Relaxed surfaces of LiClO4 (Pnma)

Miller indices refer to the conventional cell with roughly a = 8.6 Å, b = 6.8 Å, c = 4.8 Å. A slab's termination, or an adsorbate's site, needn't be the most stable one. Unless it was free, the lattice is the bulk crystal's, which may come from another functional.

A (011) slab (12 Cl, 12 Li and 48 O atoms), relaxed in r2SCAN with the first 30 atoms held:
72
Lattice="8.3173 0 0 0 8.6552 0 0 0 25.8513" pbc="T T F"
Li 0 0 10.96
O 2.083 1.127 10.956
O 6.241 3.201 10.956
Li 4.159 4.328 10.96
O 2.076 5.454 10.965
O 6.235 7.529 10.965
O 8.246 5.435 11.931
O 4.087 7.548 11.931
O 5.41 5.62 12.123
Cl 1.279 5.905 12.083
Cl 5.438 7.077 12.083
O 1.251 7.363 12.123
O 7.811 1.107 12.541
O 3.652 3.22 12.541
Li 2.759 0 12.926
Li 6.917 4.328 12.926
O 1.865 5.435 13.31
O 6.024 7.548 13.31
O 4.266 1.292 13.728
O 0.107 3.036 13.728
Cl 0.079 1.578 13.768
Cl 4.238 2.75 13.768
O 1.43 1.107 13.92
O 5.589 3.22 13.92
Li 5.517 0 14.891
O 7.6 1.127 14.886
O 3.441 3.201 14.886
Li 1.359 4.328 14.891
O 7.593 5.454 14.895
O 3.435 7.529 14.895
O 4.745 5.61 6.977
O 0.599 7.404 7.024
Li 6.326 4.931 7.994
O 2.661 5.419 8.067
O 6.807 7.496 8.09
Cl 3.983 5.964 8.154
Cl 8.19 7.052 8.181
O 8.128 5.57 8.322
O 3.926 7.387 8.332
O 2.191 1.251 8.591
O 6.43 3.106 8.593
Li 5.46 8.48 9.237
Li 1.385 4.476 9.27
O 4.708 5.375 9.299
O 0.488 7.562 9.381
Cl 2.817 1.634 9.804
Cl 7.016 2.687 9.845
O 4.185 1.166 9.889
O 7.024 1.237 9.863
O 2.87 3.101 9.879
O 0.054 3.154 9.957
O 1.305 7.482 15.894
O 5.491 5.494 15.962
O 2.652 5.565 15.988
Cl 6.859 5.961 16.047
Cl 2.66 7.014 16.006
O 6.806 7.428 15.973
O 0.871 3.235 16.47
Li 8.291 0.148 16.582
O 4.968 1.047 16.553
Li 4.216 4.152 16.614
O 7.485 5.579 17.261
O 3.246 7.433 17.259
O 1.548 1.243 17.53
O 5.75 3.059 17.519
Cl 5.693 1.636 17.697
Cl 1.486 2.725 17.67
O 7.015 1.092 17.785
O 2.869 3.168 17.762
Li 3.35 0.603 17.857
O 0.76 3.076 18.827
O 4.931 1.283 18.875

A (110) slab (8 Cl, 8 Li and 32 O atoms), relaxed in r2SCAN with the first 22 atoms held:
48
Lattice="4.8258 0 0 0 10.991 0 0 0 25.2364" pbc="T T F"
O 3.614 6.972 10.645
O 2.634 1.347 10.747
Cl 2.24 6.617 10.923
O 3.245 10.086 11
Li 2.413 3.408 11.285
Li 0 8.903 11.285
Cl 2.585 0.199 11.646
O 1.581 7.72 11.57
O 2.192 5.469 11.822
O 1.212 10.834 11.924
O 0.832 2.847 12.365
O 3.245 0.561 12.872
O 3.625 3.564 13.313
O 4.605 8.93 13.414
Cl 0.172 3.209 13.591
O 3.994 6.679 13.667
Li 0 0 13.952
Li 2.413 5.495 13.952
O 0.832 4.312 14.237
Cl 4.653 7.782 14.313
O 0.221 2.061 14.489
O 1.201 7.426 14.591
O 0.772 9.522 6.956
O 3.679 10.416 8.009
O 4.508 4.882 8.131
O 3.883 2.613 8.244
Cl 0.209 9.947 8.187
Li 2.704 1.029 8.706
O 0.981 0.011 8.812
Cl 4.567 3.677 8.94
Li 4.691 6.746 8.897
O 0.182 8.8 9.124
O 1.11 3.305 9.185
O 1.604 6.268 9.681
O 3.92 3.955 10.207
O 1.507 10.444 15.029
O 4.017 8.131 15.555
O 3.523 0.103 16.051
O 2.595 5.599 16.112
Li 2.278 7.652 16.34
Cl 2.154 10.722 16.297
O 3.394 3.397 16.425
Li 0.292 2.379 16.531
O 1.47 0.795 16.992
Cl 2.622 4.452 17.05
O 2.095 9.517 17.105
O 1.266 3.983 17.227
O 3.185 4.877 18.28

A (021) slab (16 Cl, 16 Li and 64 O atoms), relaxed in r2SCAN with the first 44 atoms held:
96
Lattice="8.6552 0 0 0 11.7916 0 0 0 26.6651" pbc="T T F"
O 3.036 4.713 11.126
O 3.22 0.975 11.189
Cl 1.578 4.753 11.154
Li 0 1.946 11.253
O 5.435 2.917 11.318
Li 0 7.842 11.253
Cl 7.077 10.931 11.352
O 5.62 10.97 11.38
O 1.107 3.53 11.748
O 1.127 5.877 11.943
O 5.454 5.886 11.95
O 5.435 8.233 12.144
O 1.292 0.792 12.513
Cl 2.75 0.832 12.54
Li 4.328 3.921 12.639
O 1.107 8.846 12.575
Li 4.328 9.817 12.639
Cl 5.905 7.01 12.738
O 7.548 10.787 12.704
O 7.363 7.049 12.766
O 3.22 11.401 13.135
O 3.201 1.956 13.329
O 7.529 1.965 13.336
O 7.548 4.312 13.53
Cl 1.578 8.703 13.927
O 3.036 8.663 13.899
Li 0 0 14.026
O 3.22 4.925 13.961
Li 0 5.896 14.026
Cl 7.077 3.089 14.125
O 5.435 6.867 14.09
O 5.62 3.129 14.152
O 1.107 7.48 14.521
O 1.127 9.827 14.716
O 5.454 9.836 14.722
O 5.435 0.391 14.917
O 1.107 1.004 15.347
O 1.292 4.742 15.285
Cl 2.75 4.782 15.313
Li 4.328 1.975 15.412
Li 4.328 7.871 15.412
O 7.548 2.946 15.477
Cl 5.905 10.96 15.511
O 7.363 10.999 15.539
O 1.115 1.596 7.071
O 7.608 5.78 7.868
O 7.594 8.137 7.987
Cl 1.302 0.865 8.278
O 3.159 8.878 8.307
O 0.407 11.509 8.307
O 2.666 0.382 8.374
O 5.674 6.922 8.617
Cl 7.114 6.925 8.606
Li 8.377 4.142 8.678
Li 8.584 9.726 8.791
O 5.324 1.779 9.251
O 5.196 4.137 9.295
O 1.015 1.729 9.412
Cl 2.774 8.716 9.662
O 7.23 3.064 9.819
O 1.116 4.889 9.794
O 1.307 8.714 9.765
Li 4.004 11.777 9.751
Cl 5.766 2.967 9.917
Li 4.509 5.947 10.023
O 7.592 6.836 9.973
O 3.23 7.466 10.223
O 3.291 9.813 10.474
O 7.516 9.789 10.564
O 7.566 0.344 10.751
O 3.238 3.576 15.914
O 3.188 5.923 16.101
O 7.618 5.899 16.191
O 7.558 8.246 16.442
Li 0.181 9.766 16.642
Cl 1.438 0.954 16.748
O 3.265 8.877 16.692
O 2.902 0.857 16.846
Li 8.331 3.936 16.915
O 5.635 6.998 16.9
O 5.444 10.823 16.871
Cl 7.101 6.996 17.003
O 5.342 2.192 17.253
O 0.996 2.142 17.414
O 0.868 11.576 17.371
Li 4.256 5.986 17.874
O 1.347 8.791 18.048
Li 4.049 11.571 17.987
Cl 2.787 8.788 18.059
O 6.994 3.538 18.291
Cl 5.629 3.056 18.387
O 4.735 4.204 18.358
O 7.487 6.834 18.358
O 3.266 7.576 18.678
O 3.281 9.933 18.797
O 5.442 2.325 19.594

A (111) slab (12 Cl, 12 Li and 48 O atoms), relaxed in r2SCAN with the first 28 atoms held:
72
Lattice="8.3173 0 0 2.7999 9.5058 0 0 0 24.7961" pbc="T T F"
O 3.306 9.151 10.501
Li 5.559 0.813 10.609
Li 6.959 5.565 10.609
O 2.294 1.98 10.716
O 4.876 6.589 11.079
O 6.452 3.904 11.59
O 7.066 1.657 11.874
O 9.035 8.478 11.936
O 4.23 1.409 11.972
Cl 2.879 1.901 12.028
O 2.728 6.172 11.95
O 8.21 6.261 12.201
Cl 4.079 6.538 12.284
Li 0 0 12.398
Li 1.4 4.753 12.398
Cl 7.038 2.968 12.513
O 2.907 3.245 12.595
O 8.389 3.333 12.846
Cl 8.238 7.605 12.768
O 6.887 8.096 12.824
O 2.083 1.028 12.86
O 4.051 7.849 12.922
O 4.665 5.602 13.206
O 6.241 2.916 13.717
O 8.824 7.526 14.08
Li 4.159 3.94 14.187
Li 5.559 8.693 14.187
O 7.811 0.355 14.295
O 4.772 3.633 7.249
O 7.574 8.293 7.42
O 9.287 5.429 7.896
Li 9.186 7.316 8.122
O 6.885 3.026 8.174
O 0.704 0.453 8.298
O 1.569 3.207 8.339
O 5.475 7.681 8.317
Cl 5.574 3.509 8.425
Cl 6.778 8.185 8.62
O 2.675 7.767 8.695
Li 3.016 1.924 8.894
Cl 1.495 4.526 8.899
O 5.668 4.834 9.075
Li 4.213 6.289 9.106
O 6.867 0.11 9.23
Cl 2.729 9.166 9.181
O 2.82 4.942 9.303
O 6.667 9.479 9.267
O 4.879 2.592 9.357
O 7.492 7.282 9.526
O 8.95 4.551 10.067
O 2.178 4.974 14.751
O 3.672 2.254 15.182
O 4.359 0.017 15.43
O 8.319 4.529 15.537
Cl 8.379 0.318 15.617
O 6.256 6.892 15.629
O 4.174 9.211 15.589
Li 6.941 3.074 15.708
O 5.484 4.649 15.805
Cl 9.647 4.923 15.933
Li 8.12 7.785 15.867
Cl 4.28 1.328 16.113
O 8.45 1.643 16.153
O 5.633 1.748 16.412
Cl 5.678 5.897 16.53
O 9.537 6.307 16.466
O 10.334 8.983 16.468
O 1.879 4.085 16.931
Li 2.799 7.295 16.896
O 4.379 6.364 16.96
O 3.519 1.204 17.301
O 6.53 5.697 17.648
